Relaxed structures from a DFT study of WCl5 adsorbed on amorphous Al2O3 with 7.2 OH per nm²

They can include metastable forms and reference structures, such as a clean host or a free molecule. Learned potentials proposed many of the starting structures, and made any amorphous part.

A slab (Al36Cl5H14O61W, net moment 1 μB), relaxed in r2SCAN+rVV10 with the first 52 atoms held:
117
Lattice="10.3634 0 0 -0.0736 10.699 0 0 0 33" pbc="T T F"
H 0.559 4.656 5
H 9.607 0.713 5.199
H 5.632 10.403 5.731
O 0.467 5.129 5.829
O 9.748 10.666 5.761
H 9.216 6.821 6.071
O 5.081 10.394 6.52
H 5.85 3.325 6.611
H 1.074 0.032 6.696
O 8.667 6.339 6.703
O 9.895 2.857 6.856
O 7.309 9.059 6.923
O 7.394 1.112 7.008
O 5.21 2.731 7.013
O 2.407 3.369 7.13
Al 9.449 4.684 7.081
Al 1.776 5.05 7.104
O 2.843 6.349 7.106
Al 8.641 10.293 7.097
O 1.708 0.529 7.281
Al 1.059 2.227 7.485
Al 5.694 1.061 7.626
O 7.882 4.029 7.639
O 9.609 8.793 7.656
Al 5.698 9.097 7.78
Al 8.473 2.212 7.85
Al 8.071 7.673 7.858
O 3.776 9.044 8.201
Al 3.864 3.176 8.336
O 0.419 4.942 8.326
O 9.387 0.712 8.424
Al 3.141 7.388 8.432
O 4.031 1.361 8.509
O 6.329 7.542 8.528
Al 2.936 10.63 8.5
O 5.972 10.427 8.972
Al 6.879 4.149 9.114
O 0.801 2.328 9.245
O 5.134 4.168 9.174
Al 10.305 8.272 9.16
O 1.593 7.613 9.329
O 9.011 7.104 9.36
O 7.605 2.534 9.503
O 2.728 4.054 9.619
Al 0.226 0.58 9.739
O 4.096 6.629 9.674
Al 0.954 4.024 9.782
O 1.936 10.629 9.955
O 7.274 5.504 10.122
Al 5.875 6.843 10.183
O 9.971 9.604 10.252
Al 4.009 4.947 10.604
Al 5.884 10.114 10.639
Al 8.889 5.929 10.702
O 10.063 4.553 10.954
Al 8.013 1.817 11.093
Al 1.996 7.27 11.079
O 9.742 1.322 11.219
O 6.378 8.449 11.197
O 4.387 10.533 11.502
O 6.877 0.552 11.575
O 2.493 5.661 11.581
O 5.235 5.975 11.618
O 0.292 7.436 11.678
Al 2.55 10.419 11.679
O 4.512 3.571 11.775
Al 10.1 9.132 11.894
O 2.738 8.548 12.051
O 7.62 3.122 12.175
O 2.318 1.428 12.335
O 8.625 5.931 12.509
O 0.88 10.231 12.537
Al 0.389 1.209 12.737
Al 6.01 3.336 12.789
Al 9.693 4.37 12.819
Al 3.498 2.591 12.851
Al 7.082 8.514 12.881
Al 5.385 0.239 13.021
O 8.832 8.609 12.953
O 0.326 2.928 13.325
Al 2.281 5.363 13.324
Al 5.146 6.146 13.32
O 5.075 1.902 13.494
O 0.563 5.526 13.542
Al 9.975 7.053 13.464
H 1.252 3.254 13.662
O 2.655 3.758 13.816
O 6.497 7.153 13.808
O 6.644 10.002 13.786
O 9.38 0.954 13.948
O 6.054 4.724 13.917
O 3.511 6.601 13.889
Al 2.853 8.354 13.883
O 3.942 9.894 13.929
Al 7.655 5.639 14.098
O 1.033 8.051 14.219
O 8.656 4.14 14.333
Al 8.043 10.661 14.703
Al 9.125 2.526 14.911
O 8.871 6.753 14.934
H 4.039 10.144 14.866
H 0.826 8.266 15.143
H 8.588 7.601 15.346
O 7.588 1.559 15.407
O 3.1 8.354 15.794
O 8.483 9.378 15.77
Cl 1.688 0.158 15.867
H 6.994 1.717 16.144
H 3.5 7.522 16.075
O 10.08 2.548 16.327
H 9.128 9.508 16.472
H 0.23 3.311 16.587
Cl 4.711 10.656 16.96
W 2.681 9.527 17.438
Cl 0.692 8.296 17.646
Cl 3.844 7.845 18.525
Cl 2.338 0.101 19.223

A slab (Al36Cl5H14O61W, net moment 1 μB), relaxed in r2SCAN+rVV10 with the first 52 atoms held:
117
Lattice="10.3634 0 0 -0.0736 10.699 0 0 0 33" pbc="T T F"
H 0.559 4.656 5
H 9.607 0.713 5.199
H 5.632 10.403 5.731
O 0.467 5.129 5.829
O 9.748 10.666 5.761
H 9.216 6.821 6.071
O 5.081 10.394 6.52
H 5.85 3.325 6.611
H 1.074 0.032 6.696
O 8.667 6.339 6.703
O 9.895 2.857 6.856
O 7.309 9.059 6.923
O 7.394 1.112 7.008
O 5.21 2.731 7.013
O 2.407 3.369 7.13
Al 9.449 4.684 7.081
Al 1.776 5.05 7.104
O 2.843 6.349 7.106
Al 8.641 10.293 7.097
O 1.708 0.529 7.281
Al 1.059 2.227 7.485
Al 5.694 1.061 7.626
O 7.882 4.029 7.639
O 9.609 8.793 7.656
Al 5.698 9.097 7.78
Al 8.473 2.212 7.85
Al 8.071 7.673 7.858
O 3.776 9.044 8.201
Al 3.864 3.176 8.336
O 0.419 4.942 8.326
O 9.387 0.712 8.424
Al 3.141 7.388 8.432
O 4.031 1.361 8.509
O 6.329 7.542 8.528
Al 2.936 10.63 8.5
O 5.972 10.427 8.972
Al 6.879 4.149 9.114
O 0.801 2.328 9.245
O 5.134 4.168 9.174
Al 10.305 8.272 9.16
O 1.593 7.613 9.329
O 9.011 7.104 9.36
O 7.605 2.534 9.503
O 2.728 4.054 9.619
Al 0.226 0.58 9.739
O 4.096 6.629 9.674
Al 0.954 4.024 9.782
O 1.936 10.629 9.955
O 7.274 5.504 10.122
Al 5.875 6.843 10.183
O 9.971 9.604 10.252
Al 4.009 4.947 10.604
Al 5.876 10.121 10.637
Al 8.893 5.934 10.701
O 10.079 4.578 10.956
Al 8.011 1.809 11.094
Al 2.002 7.284 11.085
O 9.727 1.295 11.207
O 6.363 8.453 11.189
O 4.384 10.57 11.489
O 6.88 0.54 11.582
O 2.481 5.649 11.585
O 5.234 5.968 11.619
O 0.299 7.45 11.69
Al 2.555 10.417 11.683
O 4.487 3.581 11.781
Al 10.116 9.157 11.906
O 2.76 8.549 12.057
O 7.597 3.085 12.209
O 2.29 1.487 12.277
O 8.641 5.951 12.509
O 0.911 10.258 12.524
Al 0.404 1.246 12.723
Al 3.515 2.548 12.812
Al 5.996 3.364 12.794
Al 9.735 4.397 12.83
Al 7.078 8.532 12.861
Al 5.375 0.247 13.027
O 8.827 8.638 12.955
O 0.103 2.887 13.318
Al 2.273 5.433 13.322
Al 5.134 6.174 13.322
O 5.076 1.92 13.501
Al 9.969 7.08 13.474
O 0.577 5.543 13.587
O 6.5 7.169 13.786
O 6.622 9.998 13.793
O 2.865 3.841 13.881
O 6.036 4.746 13.919
O 3.503 6.613 13.877
Al 2.861 8.386 13.939
O 3.89 10.028 13.884
O 9.449 0.803 13.981
Al 7.643 5.673 14.085
O 0.997 8.085 14.188
O 8.629 4.205 14.363
Al 9.151 2.51 14.594
Al 8.041 10.62 14.699
H 2.552 3.614 14.779
O 8.857 6.78 14.941
H 3.879 10.138 14.853
H 0.861 8.411 15.087
O 7.65 1.596 15.301
H 8.569 7.628 15.352
Cl 2.022 1.215 15.618
O 3.051 8.646 15.687
O 8.386 9.356 15.83
H 6.95 1.914 15.872
O 10.038 2.925 16.184
H 9.925 3.89 16.212
H 3.045 7.915 16.302
H 8.924 9.576 16.595
Cl 2.232 4.296 16.862
W 1.097 2.301 17.503
Cl 10.139 0.47 18.002
Cl 2.811 1.616 18.791
Cl -0.005 3.546 19.083

A slab (Al36Cl5H14O61W, net moment 1 μB), relaxed in r2SCAN+rVV10 with the first 52 atoms held:
117
Lattice="10.3634 0 0 -0.0736 10.699 0 0 0 33" pbc="T T F"
H 0.559 4.656 5
H 9.607 0.713 5.199
H 5.632 10.403 5.731
O 0.467 5.129 5.829
O 9.748 10.666 5.761
H 9.216 6.821 6.071
O 5.081 10.394 6.52
H 5.85 3.325 6.611
H 1.074 0.032 6.696
O 8.667 6.339 6.703
O 9.895 2.857 6.856
O 7.309 9.059 6.923
O 7.394 1.112 7.008
O 5.21 2.731 7.013
O 2.407 3.369 7.13
Al 9.449 4.684 7.081
Al 1.776 5.05 7.104
O 2.843 6.349 7.106
Al 8.641 10.293 7.097
O 1.708 0.529 7.281
Al 1.059 2.227 7.485
Al 5.694 1.061 7.626
O 7.882 4.029 7.639
O 9.609 8.793 7.656
Al 5.698 9.097 7.78
Al 8.473 2.212 7.85
Al 8.071 7.673 7.858
O 3.776 9.044 8.201
Al 3.864 3.176 8.336
O 0.419 4.942 8.326
O 9.387 0.712 8.424
Al 3.141 7.388 8.432
O 4.031 1.361 8.509
O 6.329 7.542 8.528
Al 2.936 10.63 8.5
O 5.972 10.427 8.972
Al 6.879 4.149 9.114
O 0.801 2.328 9.245
O 5.134 4.168 9.174
Al 10.305 8.272 9.16
O 1.593 7.613 9.329
O 9.011 7.104 9.36
O 7.605 2.534 9.503
O 2.728 4.054 9.619
Al 0.226 0.58 9.739
O 4.096 6.629 9.674
Al 0.954 4.024 9.782
O 1.936 10.629 9.955
O 7.274 5.504 10.122
Al 5.875 6.843 10.183
O 9.971 9.604 10.252
Al 4.009 4.947 10.604
Al 5.884 10.112 10.639
Al 8.888 5.928 10.702
O 10.064 4.555 10.953
Al 8.012 1.817 11.092
Al 1.997 7.269 11.079
O 9.741 1.319 11.222
O 6.38 8.45 11.199
O 4.388 10.531 11.505
O 6.877 0.551 11.575
O 2.496 5.661 11.583
O 5.236 5.976 11.619
O 0.294 7.44 11.678
Al 2.551 10.418 11.676
O 4.517 3.568 11.771
Al 10.101 9.135 11.894
O 2.74 8.548 12.05
O 7.618 3.12 12.172
O 2.323 1.425 12.336
O 8.627 5.934 12.509
O 0.883 10.232 12.537
Al 0.396 1.213 12.736
Al 3.502 2.591 12.849
Al 6.011 3.336 12.789
Al 9.7 4.375 12.822
Al 7.085 8.515 12.884
Al 5.392 0.24 13.019
O 8.835 8.614 12.956
O 0.332 2.932 13.317
Al 2.283 5.359 13.328
Al 5.149 6.146 13.321
O 5.077 1.9 13.496
O 0.566 5.533 13.536
Al 9.978 7.056 13.464
H 1.251 3.256 13.673
O 2.664 3.758 13.813
O 6.499 7.154 13.81
O 6.652 10.006 13.787
O 6.056 4.724 13.917
O 3.513 6.601 13.891
Al 2.859 8.35 13.879
O 3.962 9.873 13.938
O 9.405 0.956 13.968
Al 7.66 5.637 14.1
O 1.039 8.056 14.222
O 8.658 4.14 14.327
Al 8.049 10.671 14.701
Al 9.144 2.54 14.92
O 8.872 6.757 14.931
H 4.086 10.099 14.877
H 0.83 8.265 15.146
H 8.584 7.601 15.345
O 7.592 1.57 15.397
O 3.102 8.334 15.807
O 8.482 9.392 15.778
Cl 1.723 0.169 15.892
H 6.96 1.747 16.097
H 3.445 7.469 16.066
O 10.111 2.753 16.305
H 9.127 9.511 16.48
H 0.214 2.052 16.755
Cl 4.791 10.564 16.976
W 2.736 9.496 17.456
Cl 0.703 8.358 17.686
Cl 3.792 7.779 18.57
Cl 2.478 0.142 19.218

A slab (Al36Cl5H14O61W, net moment 1 μB), relaxed in r2SCAN+rVV10 with the first 52 atoms held:
117
Lattice="10.3634 0 0 -0.0736 10.699 0 0 0 33" pbc="T T F"
H 0.559 4.656 5
H 9.607 0.713 5.199
H 5.632 10.403 5.731
O 0.467 5.129 5.829
O 9.748 10.666 5.761
H 9.216 6.821 6.071
O 5.081 10.394 6.52
H 5.85 3.325 6.611
H 1.074 0.032 6.696
O 8.667 6.339 6.703
O 9.895 2.857 6.856
O 7.309 9.059 6.923
O 7.394 1.112 7.008
O 5.21 2.731 7.013
O 2.407 3.369 7.13
Al 9.449 4.684 7.081
Al 1.776 5.05 7.104
O 2.843 6.349 7.106
Al 8.641 10.293 7.097
O 1.708 0.529 7.281
Al 1.059 2.227 7.485
Al 5.694 1.061 7.626
O 7.882 4.029 7.639
O 9.609 8.793 7.656
Al 5.698 9.097 7.78
Al 8.473 2.212 7.85
Al 8.071 7.673 7.858
O 3.776 9.044 8.201
Al 3.864 3.176 8.336
O 0.419 4.942 8.326
O 9.387 0.712 8.424
Al 3.141 7.388 8.432
O 4.031 1.361 8.509
O 6.329 7.542 8.528
Al 2.936 10.63 8.5
O 5.972 10.427 8.972
Al 6.879 4.149 9.114
O 0.801 2.328 9.245
O 5.134 4.168 9.174
Al 10.305 8.272 9.16
O 1.593 7.613 9.329
O 9.011 7.104 9.36
O 7.605 2.534 9.503
O 2.728 4.054 9.619
Al 0.226 0.58 9.739
O 4.096 6.629 9.674
Al 0.954 4.024 9.782
O 1.936 10.629 9.955
O 7.274 5.504 10.122
Al 5.875 6.843 10.183
O 9.971 9.604 10.252
Al 4.009 4.947 10.604
Al 5.878 10.12 10.639
Al 8.893 5.934 10.704
O 10.067 4.558 10.957
Al 8.013 1.807 11.091
Al 1.992 7.282 11.08
O 9.734 1.306 11.213
O 6.364 8.451 11.192
O 4.383 10.554 11.494
O 6.882 0.543 11.579
O 2.471 5.654 11.563
O 5.234 5.97 11.617
O 0.282 7.435 11.677
Al 2.549 10.399 11.687
O 4.495 3.592 11.797
Al 10.102 9.141 11.903
O 2.751 8.534 12.064
O 7.614 3.091 12.205
O 2.289 1.454 12.269
O 8.623 5.934 12.51
O 0.895 10.237 12.53
Al 0.395 1.222 12.73
Al 3.51 2.535 12.789
Al 6.007 3.347 12.8
Al 9.7 4.366 12.824
Al 7.07 8.521 12.868
Al 5.357 0.23 13.04
O 8.819 8.62 12.955
Al 2.253 5.412 13.296
Al 5.134 6.158 13.32
O 0.155 2.881 13.369
O 5.068 1.911 13.492
Al 9.956 7.059 13.47
O 0.553 5.524 13.563
O 2.61 3.735 13.766
O 6.492 7.159 13.793
O 6.62 9.994 13.794
H 1.707 3.349 13.944
O 6.033 4.731 13.92
O 3.495 6.561 13.871
Al 2.857 8.351 13.943
O 3.882 10.002 13.89
O 9.421 0.818 13.968
Al 7.636 5.657 14.093
O 0.992 8.057 14.185
O 8.622 4.176 14.359
Al 9.16 2.5 14.663
Al 8.035 10.613 14.709
O 8.852 6.759 14.943
H 3.86 10.121 14.858
H 0.848 8.391 15.08
O 7.659 1.575 15.355
H 8.569 7.608 15.356
Cl 2.008 1.159 15.597
O 3.067 8.596 15.684
O 8.406 9.334 15.812
H 7.021 1.86 16.011
O 10.059 2.921 16.219
H 10.017 3.89 16.242
H 3.024 7.87 16.305
H 8.921 9.561 16.592
Cl 2.271 4.212 16.943
W 1.15 2.239 17.516
Cl 10.142 0.414 17.983
Cl 2.867 1.435 18.742
Cl 0.076 3.397 19.174
